Relaxed structures: amorphous Sn52Hf20Ga14W14 oxide

A learned potential made each cell by melting and quenching, and DFT then relaxed it at 0 K.

A cell of the glass, with its volume free (Ga4Hf6O67Sn17W5), relaxed in r2SCAN+rVV10:
99
Lattice="10.826 0 0 0 10.826 0 0 0 10.826" pbc="T T T"
Hf 5.542 0.535 0.142
O 5.947 7.048 0.114
Sn 9.188 9.618 0.216
O 2.748 3.864 0.339
O 8.463 4.936 0.454
Sn 7.798 6.846 0.612
W 0.017 1.554 0.655
Sn 4.385 8.007 0.811
Sn 10.504 4.927 0.851
O 7.441 10.339 0.933
Ga 7.38 3.353 1.01
O 5.466 3.995 0.98
Hf 1.021 7.973 1.162
O 9.198 2.185 1.4
O 3.651 6.082 1.525
O 9.479 7.927 1.456
O 10.461 10.705 1.453
O 1.362 1.902 1.71
W 3.859 4.347 1.739
O 5.134 10.048 1.757
O 6.327 1.499 2.014
O 2.776 8.725 1.953
O 0.78 6.179 2.068
O 7.714 6.578 2.64
O 4.056 2.498 2.763
O 10.408 4.15 2.768
W 6.855 10.658 2.809
O 7.545 3.552 2.895
O 5.062 7.822 2.935
O 0.361 8.622 3.132
O 7.835 9.209 3.129
O 2.317 4.102 3.156
Sn 9.337 2.613 3.409
Ga 5.789 3.009 3.413
O 5.055 4.79 3.381
Sn 3.915 9.496 3.406
O 2.389 0.052 3.622
Hf 9.263 7.802 3.586
Sn 2.298 2.099 3.74
O 8.142 0.897 3.874
O 0.2 1.491 3.908
Sn 6.143 6.444 3.906
Sn 0.87 5.276 3.977
O 5.622 10.444 4.128
Hf 0.396 10.279 4.266
O 9.933 6.112 4.612
O 5.917 2.117 5.023
O 9.553 9.354 5.008
O 1.977 6.406 5.115
O 7.778 7.478 5.132
O 3.432 8.941 5.235
O 6.875 5.073 5.297
O 9.104 3.017 5.395
O 0.895 3.772 5.433
O 4.948 6.809 5.608
O 3.09 1.644 5.661
Sn 7.699 1.671 5.774
O 1.149 9.887 6.01
O 4.601 4.124 6.224
Sn 8.567 5.7 6.161
Hf 2.931 7.336 6.496
Sn 2.976 10.521 6.475
O 0.428 1.406 6.597
Sn 8.389 8.945 6.654
Sn 4.788 2.218 6.78
W 5.421 5.557 6.898
O 8.251 0.207 6.955
W 0.127 3.209 7.006
O 4.823 0.239 7.095
O 9.861 4.657 7.287
O 9.308 7.177 7.277
O 6.814 2.451 7.427
O 6.65 8.542 7.43
O 3.818 8.832 7.68
O 6.982 5.485 7.772
O 4.047 6.168 7.89
O 1.506 7.689 7.987
O 9.927 9.429 7.997
Hf 0.073 0.299 8.238
O 9.668 2.193 8.179
O 1.407 3.409 8.242
Ga 5.489 9.617 8.29
O 2.082 10.592 8.361
O 4.146 2.856 8.505
Sn 7.888 1.477 8.855
Sn 10.489 7.619 8.851
O 6.534 0.058 9.231
Ga 2.675 8.936 9.16
Sn 2.685 2.499 9.705
O 9.438 0.485 9.918
O 1.041 1.217 9.931
O 8.546 8.015 9.91
O 4.579 9.497 10.074
O 0.277 9.04 10.321
O 6.964 2.237 10.438
O 0.126 6.43 10.437
O 2.617 7.759 10.563
O 0.02 3.315 10.669
O 3.801 1.292 10.774

A cell of the glass, with its volume free (Ga4Hf7O66Sn17W4), relaxed in r2SCAN+rVV10:
98
Lattice="11.0647 0 0 0 11.0647 0 0 0 11.0647" pbc="T T T"
Sn 2.491 10.241 0.012
Sn 4.863 5.208 0.073
O 9.389 4.717 0.191
O 1.517 5.696 0.244
Sn 7.947 0.168 0.251
O 6.623 6.26 0.251
O 9.656 1.275 0.467
O 1.627 8.484 0.536
Sn 2.094 3.847 0.988
O 6.815 9.599 0.993
O 0.107 3.602 1.308
O 4.119 9.741 1.256
O 10.119 9.771 1.274
O 1.55 0.327 1.498
O 9.094 6.985 1.473
O 3.737 5.185 1.756
Sn 7.243 7.706 1.769
O 7.163 0.856 2.023
Hf 10.052 5.172 2.07
W 5.454 10.602 2.097
Hf 10.654 0.551 2.243
O 4.58 1.114 2.459
O 2.72 3.032 2.778
O 8.354 4.239 2.777
O 6.127 6.545 2.885
Sn 10.03 8.42 2.878
Ga 7.647 2.42 2.98
O 0.085 6.731 2.951
Sn 2.696 0.926 3.166
O 9.487 1.973 3.226
O 8.117 8.612 3.307
O 5.984 3.766 3.357
Sn 4.1 4.335 3.547
O 5.567 9.793 3.586
O 0.805 1.396 3.653
O 0.103 4.478 3.714
O 2.634 10.082 3.739
O 10.181 10.345 3.757
Sn 7.137 5.332 4.039
O 3.91 6.244 4.374
O 7.074 1.818 4.68
Sn 10.819 2.754 4.655
O 8.927 6.087 4.667
O 10.652 8.14 4.889
Hf 10.964 6.089 5.031
O 3.389 1.048 5.167
O 3.897 3.982 5.491
O 2.338 8.032 5.694
Sn 9.898 9.745 5.738
Hf 2.702 10.18 5.681
O 9.687 1.591 5.989
O 1.29 2.603 6.011
O 6.692 5.554 5.976
W 3.132 6.493 5.981
O 8.011 10.628 5.969
O 10.259 4.208 6.072
O 1.617 5.468 6.119
W 7.909 1.444 6.202
O 0.768 10.495 6.241
Hf 3.312 2.455 6.566
Sn 8.308 6.432 6.678
O 8.308 8.38 6.718
O 4.161 9.701 6.852
O 10.326 6.614 6.96
O 7.372 2.934 7.131
O 4.184 6.875 7.376
Sn 0.516 3.701 7.524
O 9.866 10.195 7.752
O 7.164 0.658 7.873
O 2.344 0.901 7.923
Sn 0.449 0.258 8.088
O 2.432 3.611 8.139
Hf 7.717 9.752 8.072
O 4.678 2.257 8.17
Ga 4.412 8.651 8.299
O 10.764 2.06 8.553
O 8.503 6.265 8.72
O 1.524 6.703 8.654
O 6.162 8.829 8.745
Ga 10.583 6.438 8.762
Sn 6.552 2.352 8.952
O 10.805 4.612 9.107
Sn 3.047 2.153 9.497
O 3.003 8.843 9.536
O 8.352 3.103 9.675
O 6.029 4.279 9.73
O 0.673 10.499 9.922
O 8.678 9.915 9.971
Sn 7.84 5.068 10.118
O 10.839 7.622 10.125
O 3.794 6.619 10.319
W 2.016 7.166 10.325
O 3.651 0.622 10.521
O 6.463 1.088 10.465
Hf 10.344 2.993 10.471
Ga 10.403 9.331 10.54
O 1.358 2.577 10.573
O 3.737 3.547 10.864

A cell of the glass, with its volume free (Ga6Hf6O70Sn17W5), relaxed in r2SCAN+rVV10:
104
Lattice="11.0233 0 0 0 11.0233 0 0 0 11.0233" pbc="T T T"
O 5.413 4.228 0.158
Sn 0.807 4.692 0.267
O 3.162 1.676 0.432
O 7.312 10.202 0.364
O 1.307 10.822 0.376
O 1.061 6.8 0.602
O 8.627 7.722 0.731
O 4.95 10.832 0.747
O 9.829 5.091 0.846
O 2.869 8.867 0.922
O 0.146 2.784 0.992
O 4.059 6.223 1.013
Sn 3.067 10.846 1.381
O 9.497 0.64 1.611
Ga 7.774 1.492 1.621
O 7.278 5.605 1.835
O 5.969 8.287 1.796
Ga 5.349 5.136 1.863
O 0.266 8.911 1.954
Ga 6.146 10.151 2.101
O 8.505 3.024 2.305
Sn 4.01 7.824 2.261
O 0.902 4.917 2.365
Sn 10.384 3.646 2.65
Sn 0.509 6.925 2.586
Sn 7.687 7.517 2.552
Sn 9.799 9.973 2.614
O 6.468 0.91 2.844
O 7.932 9.519 2.937
O 5.816 3.792 3.027
O 4.229 9.787 3.012
O 2.02 0.37 3.057
O 9.62 7.349 3.263
O 2.335 7.449 3.304
Ga 7.601 4.234 3.418
O 5.04 6.463 3.441
O 3.386 2.855 3.636
O 0.502 2.575 3.939
O 9.324 4.635 4.149
W 2.098 1.776 4.211
Sn 5.443 2.236 4.243
O 10.318 10.786 4.341
O 7.541 6.662 4.426
O 0.424 6.478 4.599
O 4.21 0.74 4.826
O 7.257 2.982 4.908
O 6.136 9.297 4.94
Ga 4.355 9.898 4.931
Sn 5.787 7.233 5.244
Hf 9.536 6.412 5.274
Sn 2.164 7.145 5.338
O 3.95 8.053 5.413
O 1.034 9.077 5.445
O 2.785 5.285 5.672
W 10.508 9.83 5.911
O 2.119 1.434 5.959
O 9.535 8.312 6.039
O 4.786 2.89 6.099
O 8.532 10.699 6.292
O 5.656 5.706 6.544
Hf 8.15 3.493 6.617
Ga 6.898 9.889 6.638
O 9.696 2.389 6.713
O 8.328 5.513 6.777
O 3.512 10.075 6.761
O 5.809 0.307 6.941
O 10.925 5.973 6.899
Sn 3.997 4.546 6.992
Hf 4.044 1.162 7.098
O 6.638 8.05 7.064
O 2.071 7.678 7.33
O 10.794 10.702 7.453
Sn 8.982 0.872 7.851
O 7.359 2.374 8.029
O 3.151 2.996 8.044
Sn 6.979 6.387 8.168
W 3.543 8.883 8.241
W 0.93 6.27 8.307
O 2.643 5.536 8.539
O 5.225 4.535 8.657
O 4.29 7.302 8.718
O 2.895 0.643 8.811
O 7.631 10.372 8.788
O 4.906 9.784 9.064
O 8.584 7.29 9.192
O 5.052 1.745 9.284
O 0.337 7.653 9.273
O 7.91 4.596 9.384
O 0.205 4.985 9.402
O 2.283 9.232 9.4
O 9.448 1.36 9.651
O 0.985 2.157 9.735
W 2.754 2.185 9.747
Sn 6.433 3.215 9.713
Sn 6.036 0.123 10.07
Hf 4.233 5.638 10.091
O 6.282 6.537 10.105
Sn 8.464 9.06 10.178
O 2.677 4.144 10.618
O 10.24 9.848 10.556
Sn 8.254 5.899 10.894
Hf 0.976 8.775 10.933
Hf 10.774 1.018 10.983
O 7.051 1.772 10.981

A cell of the glass, with its volume free (Ga4Hf7O66Sn17W4), relaxed in r2SCAN+rVV10:
98
Lattice="10.8933 0 0 0 10.8933 0 0 0 10.8933" pbc="T T T"
O 2.41 1.891 0.093
O 3.23 7.067 0.067
O 7.582 1.052 0.192
Sn 3.57 3.522 0.164
O 4.643 10.536 0.165
O 7.354 3.903 0.359
O 1.911 10.236 0.369
O 5.158 2.211 0.549
O 10.051 0.182 0.668
Ga 1.606 6.295 0.775
O 7.869 6.648 0.782
W 4.669 8.39 0.821
O 1.869 4.398 0.903
W 6.512 5.36 0.957
O 6.347 9.205 1.094
O 4.771 4.705 1.194
Sn 0 3.77 1.518
O 5.391 6.985 1.568
Hf 8.513 8.41 1.593
Hf 5.979 0.466 1.718
Sn 1.967 0.682 1.787
O 10.621 5.66 1.986
Hf 9.189 1.146 2.136
O 0.513 1.956 2.257
O 3.677 8.867 2.319
O 8.006 10.282 2.389
O 3.899 0.91 2.512
O 9.174 3.164 2.464
O 1.978 6.6 2.586
O 10.247 8.378 2.675
O 7.087 1.758 2.808
O 6.845 5.084 2.752
O 7.541 7.772 3.287
Ga 0.183 6.777 3.422
O 5.765 10.402 3.61
O 1.75 10.577 3.558
Hf 7.562 3.417 3.775
Sn 3.288 7.348 3.822
O 9.696 0.479 3.942
O 8.706 5.103 4.206
Sn 3.812 10.64 4.151
O 5.046 6.375 4.281
Sn 7.534 9.594 4.335
Sn 0.027 9.78 4.346
Hf 7.093 6.335 4.624
O 1.202 8.021 4.567
O 3.889 8.796 5.029
O 6.147 4.182 5.078
O 0.016 5.991 5.246
O 9.298 8.959 5.19
O 2.788 6.042 5.347
O 8.675 2.734 5.466
O 0.785 3.26 5.538
O 6.817 8.121 5.695
Sn 4.473 5.014 5.754
Sn 9.691 4.536 5.852
O 3.546 0.337 5.982
O 7.414 10.821 6.017
O 10.854 0.116 6.206
Sn 9.089 0.981 6.368
O 3.395 3.459 6.419
O 8.022 5.579 6.531
Hf 1.313 7.011 6.529
O 1.508 9.106 6.708
Sn 3.43 9.44 6.917
W 1.679 3.457 7.054
O 5.246 5.824 7.436
Sn 7.322 9.045 7.375
O 10.372 3.716 7.543
Ga 10.816 9.591 7.501
O 1.539 5.187 7.553
O 5.34 9.554 7.564
O 3.076 7.503 7.751
O 10.636 7.647 7.756
O 9.025 9.875 7.912
O 1.627 2.09 8.267
Sn 7.092 5.537 8.318
O 8.994 1.465 8.414
O 7.74 7.472 8.526
O 7.229 3.463 8.73
O 3.302 10.492 8.694
O 5.424 1.334 9.008
Sn 9.265 3.376 9.131
O 0.14 10.549 9.09
Sn 4.043 6.423 9.156
O 3.502 4.481 9.334
O 8.923 5.357 9.305
O 6.991 10.113 9.298
W 5.19 10.494 9.295
Sn 9.693 7.188 9.465
Sn 1.781 0.533 9.646
O 4.889 8.404 9.81
Hf 9.026 10.78 9.886
O 5.903 5.83 9.97
Ga 6.546 2.437 10.22
O 0.474 6.736 10.341
O 9.139 8.793 10.545
O 10.291 2.941 10.7

A cell of the glass, with its volume free (Ga4Hf7O69Sn17W5), relaxed in r2SCAN+rVV10:
102
Lattice="10.9332 0 0 0 10.9332 0 0 0 10.9332" pbc="T T T"
O 6.432 7.174 0.007
O 8.696 10.564 0.079
O 5.467 3.79 0.297
Sn 10.609 9.735 0.251
Ga 1.748 4.405 0.47
O 0.639 0.532 0.914
O 8.756 2.417 0.858
O 1.367 8.769 0.961
O 0.316 3.255 1.087
W 6.939 3.169 1.201
W 5.082 7.507 1.184
Hf 0.23 6.956 1.282
O 9.616 8.479 1.545
Sn 2.765 10.175 1.632
O 4.264 5.978 1.66
O 4.502 9.148 1.807
O 1.729 5.67 1.896
O 9.681 5.688 2.027
O 3.304 1.072 2.071
Sn 10.378 1.745 2.071
O 6.006 2.081 2.3
O 7.24 4.442 2.364
O 6.163 7.321 2.643
O 9.67 0.054 2.872
O 3.028 3.586 3.09
O 9.302 3.172 3.207
O 0.291 7.607 3.321
Sn 3.28 5.629 3.404
O 1.899 9.953 3.369
Sn 4.243 1.95 3.521
Sn 9.393 8.648 3.476
W 9.327 4.904 3.616
O 2.91 7.568 3.82
O 7.48 9.126 3.796
O 0.372 1.776 3.932
O 8.613 6.783 4.192
O 7.75 1.165 4.254
O 10.93 4.815 4.394
W 1.523 8.587 4.542
Hf 6.621 7.215 4.552
O 4.826 0.381 4.656
Sn 1.539 3.165 4.679
O 5.009 5.849 4.687
O 10.618 9.513 4.824
Hf 9.75 0.571 4.853
Hf 6.615 10.52 5.048
O 5.246 3.118 5.142
O 8.055 4.533 5.071
O 2.892 1.852 5.227
O 2.511 4.868 5.169
Sn 7.225 2.595 5.579
O 6.022 8.706 5.829
O 1.235 7.314 5.862
O 2.119 9.739 5.896
O 8.465 10.308 5.915
O 9.215 2.288 6.022
Hf 5.043 4.81 6.536
O 6.34 1.079 6.602
Sn 1.286 5.525 6.648
O 6.725 6.401 6.605
Hf 4.242 1.264 6.677
O 0.836 3.496 6.665
O 10.798 0.467 6.824
O 10.103 6.004 6.868
Sn 8.327 5.127 7.117
O 6.823 3.819 7.162
O 3.386 5.71 7.332
Sn 10.355 2.302 7.647
Ga 6.464 8.129 7.55
Ga 9.141 10.126 7.557
O 4.269 3.053 7.743
O 10.458 8.84 7.66
Sn 1.266 10.064 7.652
O 4.626 10.567 7.71
O 2.342 0.864 8.115
O 7.614 9.357 8.402
O 8.688 0.755 8.518
O 9.333 3.87 8.451
O 1.199 6.323 8.485
O 4.946 7.893 8.472
Sn 10.286 7.083 8.611
O 2.457 8.751 8.61
O 8.279 6.473 8.726
O 5.492 5.213 8.852
Sn 3.178 6.86 8.972
Hf 4.21 9.653 9.348
O 0.115 2.403 9.519
O 0.38 10.576 9.468
Sn 4.266 3.774 9.628
W 7.459 0.079 9.82
Ga 6.939 5.774 9.885
Sn 1.67 1.184 10.056
O 3.014 5.24 10.181
O 6.811 1.643 10.331
O 5.989 10.027 10.275
O 10.455 7.861 10.366
Sn 9.814 3.793 10.523
O 2.716 2.829 10.589
O 3.072 10.763 10.633
O 7.908 4.458 10.717
O 0.129 5.369 10.662
O 3.807 7.853 10.675

A cell of the glass, with its volume free (Ga6Hf6O67Sn17W4), relaxed in r2SCAN+rVV10:
100
Lattice="10.857 0 0 0 10.857 0 0 0 10.857" pbc="T T T"
Sn 10.1 2.278 0.032
O 2.922 6.345 0.036
O 3.432 3.459 0.22
O 6.355 9.859 0.303
Hf 2.074 8.379 0.46
W 9.286 7.918 0.597
O 0.695 1.145 0.887
O 8.548 1.444 1.2
O 3.782 8.917 1.195
Hf 4.963 2.705 1.336
O 9.944 6.41 1.295
O 7.345 7.188 1.319
Sn 5.568 8.226 1.252
O 6.576 3.839 1.399
O 1.556 4.651 1.477
O 8.939 9.353 1.656
Sn 7.386 10.709 1.812
O 3.184 1.268 1.868
O 10.08 3.48 1.894
O 1.766 7.012 2.132
O 1.288 9.605 2.127
O 4.925 6.432 2.154
O 5.813 1.121 2.317
Sn 6.772 5.546 2.28
Ga 1.37 0.594 2.533
Sn 3.099 5.562 2.645
Hf 10.806 5.22 2.772
O 4.052 3.777 2.875
O 6.402 9.279 2.95
Sn 8.914 2.332 3.002
O 8.615 5.292 3.11
Ga 1.235 8.26 3.401
Ga 4.313 0.762 3.469
O 8.178 0.503 3.612
O 10.675 1.293 3.555
O 10.756 7.042 3.923
O 1.612 4.618 3.994
O 2.421 0.697 4.13
O 6.533 5.422 4.321
O 2.895 8.24 4.282
O 7.846 3.059 4.526
O 4.919 2.093 4.72
O 3.847 5.631 4.652
Sn 9.812 10.767 4.701
O 10.041 4.523 4.797
O 0.53 9.442 4.843
O 4.592 10.289 4.769
O 8.687 9.14 4.921
Hf 3.596 3.581 4.974
W 8.168 5.034 5.02
Sn 6.558 9.613 4.985
Sn 2.589 10.002 5.332
Ga 10.048 7.89 5.361
Sn 4.048 7.263 5.706
O 5.903 7.911 5.7
Ga 0.81 4.42 5.794
O 8.593 6.673 5.798
O 7.018 0.422 5.98
O 1.991 2.895 6.029
Hf 6.419 2.318 6.243
O 10.216 0.673 6.476
O 1.441 6.013 6.487
O 4.745 3.729 6.611
O 7.551 4.363 6.643
O 3.01 8.639 6.748
O 1.953 0.022 7.079
O 10.43 8.158 7.214
O 10.815 3.526 7.329
O 8.177 2.221 7.43
Sn 1.004 1.784 7.538
O 4.176 6.469 7.59
O 7.955 9.446 7.589
Sn 8.502 7.59 7.853
Sn 8.812 0.385 7.951
O 5.492 1.715 7.983
Sn 9.021 3.925 8.141
O 9.586 5.875 8.087
O 6.888 6.43 8.076
Sn 0.731 6.744 8.139
Ga 4.189 3.094 8.34
Sn 2.887 9.693 8.468
O 4.834 9.715 8.577
O 2.736 1.859 8.678
O 2.906 4.504 8.812
W 5.353 6.071 8.871
O 10.465 1.165 9.012
O 1.936 8.04 9.146
O 5.464 4.332 9.297
Sn 5.865 0.253 9.466
O 7.786 0.556 9.621
O 0.609 5.679 9.808
O 8.46 7.823 9.862
O 8.916 3.609 10.043
O 1.032 3.089 10.24
O 5.344 7.161 10.26
O 2.339 10.363 10.258
W 2.084 4.771 10.438
O 4.721 1.434 10.565
Hf 2.484 1.526 10.736
O 0.001 8.502 10.853
